Relaxed point defects in Ga4TiO8 (C2/m)

Each is one defect in a periodic cell, named by the atoms that it adds and removes. Nearby atoms may have rearranged, and its site needn't be the most stable one. Unless it was free, the lattice is the bulk crystal's, which may come from another functional.

Ti in place of one Ga atom (Ga19O40Ti6, charge +1), loosely relaxed in r2SCAN:
65
Lattice="-5.3836 0 7.8207 -6.1165 7.5576 -0.0272 -6.1165 -7.5576 -0.0272" pbc="T T T"
Ti -6.05 -1.516 0.042
Ti -6.063 1.522 0.047
O -7.261 -6.035 0.569
O -7.241 -2.993 0.575
O -7.219 0.006 0.589
O -7.241 2.998 0.577
O -7.258 6.043 0.571
O -5.292 -4.524 1.695
O -5.249 -1.505 1.712
O -11.412 0.002 1.677
O -5.246 1.51 1.71
O -5.287 4.53 1.694
Ga -8.112 -6.04 2.209
Ga -8.113 -3.013 2.203
Ga -8.109 0.003 2.21
Ga -8.116 3.019 2.205
Ga -8.112 6.046 2.207
O -9.113 -4.525 2.4
O -9.12 -1.504 2.397
O -2.996 0.003 2.427
O -9.121 1.509 2.398
O -9.114 4.532 2.397
Ga -4.891 -3.039 2.843
Ga -11.021 -1.51 2.788
Ga -11.022 1.516 2.788
Ga -4.891 3.044 2.842
Ga -4.881 0.004 2.869
O -12.936 -1.517 3.533
O -12.933 1.519 3.531
O -6.809 -3.008 3.553
O -6.799 0.004 3.556
O -6.809 3.016 3.552
O -10.817 -3.007 4.195
O -4.687 -1.515 4.214
O -10.818 0.003 4.205
O -4.687 1.523 4.216
O -10.817 3.013 4.197
Ga -12.729 -3.045 4.897
Ga -6.604 -1.505 4.949
Ga -6.604 1.512 4.948
Ga -12.728 3.053 4.898
Ti -12.723 0.005 5.018
O -14.649 0.003 5.328
O -8.501 -4.531 5.367
O -8.497 -1.509 5.351
O -8.497 1.516 5.352
O -8.502 4.538 5.366
Ga -9.505 -3.015 5.538
Ga -9.488 0.004 5.54
Ga -9.506 3.022 5.541
Ga -9.537 -6.022 5.556
Ga -9.537 6.028 5.553
O -12.335 -4.527 6.05
O -12.367 -1.485 6.042
O -12.37 1.492 6.043
O -12.333 4.535 6.049
O -6.207 0.004 6.076
O -10.369 -6.039 7.19
O -10.377 -2.997 7.164
O -10.371 0.002 7.161
O -10.377 3.004 7.166
O -10.369 6.044 7.188
Ti -11.518 -4.535 7.787
Ti -5.396 0.003 7.817
Ti -11.51 4.541 7.785
